Relaxed crystal structures

NiTc2O8 (P-3), relaxed in r2SCAN:
{"group": "P-3", "cell": {"a": 5.34, "c": 6.861}, "sites": [["Ni", "1a", 0, 0, 0], ["Tc", "2d", "1/3", "2/3", 0.253], ["O", "2d", "1/3", "2/3", 0.4984], ["O", "6g", 0.2632, 0.3329, 0.1691]]}

TcO(SO4) (C2/c), relaxed in r2SCAN:
{"group": "C2/c", "cell": {"a": 6.768, "b": 8.064, "c": 7.187, "beta": 116.3}, "sites": [["Tc", "4b", 0, 0.5, 0], ["S", "4e", 0, 0.1681, 0.25], ["O", "8f", 0.1737, 0.0606, 0.401], ["O", "8f", 0.0944, 0.2696, 0.1373], ["O", "4e", 0, 0.568, 0.25]]}

TcP2O7 (C2/c), relaxed in r2SCAN:
{"group": "C2/c", "cell": {"a": 6.662, "b": 7.88, "c": 9.104, "beta": 102.97}, "sites": [["Tc", "4a", 0, 0, 0], ["P", "8f", 0.1891, 0.362, 0.2008], ["O", "8f", 0.1165, 0.1921, 0.1329], ["O", "8f", 0.2524, 0.4842, 0.0904], ["O", "8f", 0.3531, 0.3367, 0.3458], ["O", "4e", 0, 0.4532, 0.25]]}

MnTc2O8 (C2/c), relaxed in r2SCAN:
{"group": "C2/c", "cell": {"a": 8.309, "b": 8.158, "c": 10.855, "beta": 113.69}, "sites": [["Mn", "4a", 0, 0, 0], ["Tc", "8f", 0.1855, 0.4003, 0.1687], ["O", "8f", 0.0751, 0.2173, 0.112], ["O", "8f", 0.336, 0.4375, 0.0993], ["O", "8f", 0.2942, 0.3881, 0.3416], ["O", "8f", 0.0406, 0.5563, 0.1328]]}

NiTc2O8 (C2/c), relaxed in r2SCAN:
{"group": "C2/c", "cell": {"a": 8.155, "b": 7.986, "c": 10.511, "beta": 113.65}, "sites": [["Ni", "4a", 0, 0, 0], ["Tc", "8f", 0.1892, 0.3968, 0.1699], ["O", "8f", 0.0756, 0.2102, 0.1138], ["O", "8f", 0.3409, 0.4356, 0.0974], ["O", "8f", 0.2995, 0.3844, 0.3482], ["O", "8f", 0.0418, 0.5562, 0.134]]}

CoTc2O8 (C2/c), relaxed in r2SCAN:
{"group": "C2/c", "cell": {"a": 8.192, "b": 8.019, "c": 10.64, "beta": 113.75}, "sites": [["Co", "4a", 0, 0, 0], ["Tc", "8f", 0.1887, 0.4017, 0.1692], ["O", "8f", 0.0814, 0.2137, 0.1112], ["O", "8f", 0.3407, 0.4465, 0.0994], ["O", "8f", 0.2984, 0.3878, 0.3458], ["O", "8f", 0.038, 0.5571, 0.1331]]}

FeTc3O12 (R-3c), relaxed in r2SCAN:
{"group": "R-3c", "cell": {"a": 8.534, "c": 27.524}, "sites": [["Fe", "6b", 0, 0, 0], ["Tc", "18e", 0.3554, 0, 0.25], ["O", "36f", 0.5319, 0.117, 0.2917], ["O", "36f", 0.1675, 0.8522, 0.2798]]}

TcP2O7 (P21), relaxed in r2SCAN:
{"group": "P2_1", "cell": {"a": 4.862, "b": 8.044, "c": 7.048, "beta": 106.9}, "sites": [["Tc", "2a", 0.2175, 0.25, 0.2281], ["P", "2a", 0.7745, 0.4848, 0.3932], ["P", "2a", 0.6049, 0.0646, 0.9926], ["O", "2a", 0.4104, 0.0654, 0.1269], ["O", "2a", 0.8336, 0.1979, 0.0409], ["O", "2a", 0.5946, 0.3315, 0.4047], ["O", "2a", 0.0423, 0.4403, 0.3346], ["O", "2a", 0.8589, 0.5877, 0.5799], ["O", "2a", 0.2758, 0.3901, 1.0114], ["O", "2a", 0.5837, 0.6074, 0.228]]}

TcP2O7 (Pa-3), relaxed in r2SCAN:
{"group": "Pa-3", "cell": {"a": 8.189}, "sites": [["Tc", "4a", 0, 0, 0], ["P", "8c", 0.3885, 0.3885, 0.3885], ["O", "4b", 0.5, 0.5, 0.5], ["O", "24d", 0.4047, 0.4462, 0.2147]]}
